Relaxed surfaces of BaPtAl4Si2 (P4/mmm)

Miller indices refer to the conventional cell with roughly a = 4.3 Å, c = 8.2 Å. A slab's termination, or an adsorbate's site, needn't be the most stable one. Unless it was free, the lattice is the bulk crystal's, which may come from another functional.

A (001) slab with Ba beyond the crystal's formula (8 Al, 3 Ba, 2 Pt and 4 Si atoms), relaxed in r2SCAN:
17
Lattice="4.3542 0 0 0 4.3542 0 0 0 32.0624" pbc="T T F"
Ba 0 0 7.984
Si 2.177 2.177 9.065
Al 2.177 0 10.615
Al 0 2.177 10.615
Pt 0 0 11.974
Al 2.177 0 13.323
Al 0 2.177 13.323
Si 2.177 2.177 14.817
Ba 0 0 16.031
Si 2.177 2.177 17.246
Al 2.177 0 18.74
Al 0 2.177 18.74
Pt 0 0 20.089
Al 2.177 0 21.448
Al 0 2.177 21.448
Si 2.177 2.177 22.998
Ba 0 0 24.078

A (001) slab (16 Al, 4 Ba, 4 Pt and 8 Si atoms), relaxed in r2SCAN:
32
Lattice="6.1578 0 0 0 6.1578 0 0 0 32.0624" pbc="T T F"
Ba 0 0 7.845
Si 3.079 0 9.07
Si 0 3.079 9.07
Al 1.577 1.577 10.542
Al 4.581 1.577 10.542
Al 1.577 4.581 10.542
Al 4.581 4.581 10.542
Pt 0 0 11.955
Pt 3.079 3.079 12.03
Al 1.528 1.528 13.286
Al 4.63 1.528 13.286
Al 1.528 4.63 13.286
Al 4.63 4.63 13.286
Si 3.079 0 14.809
Si 0 3.079 14.809
Ba 0 0 16.031
Ba 3.079 3.079 16.031
Si 3.079 0 17.253
Si 0 3.079 17.253
Al 1.528 1.528 18.777
Al 4.63 1.528 18.777
Al 1.528 4.63 18.777
Al 4.63 4.63 18.777
Pt 3.079 3.079 20.033
Pt 0 0 20.107
Al 1.577 1.577 21.521
Al 4.581 1.577 21.521
Al 1.577 4.581 21.521
Al 4.581 4.581 21.521
Si 3.079 0 22.993
Si 0 3.079 22.993
Ba 0 0 24.218
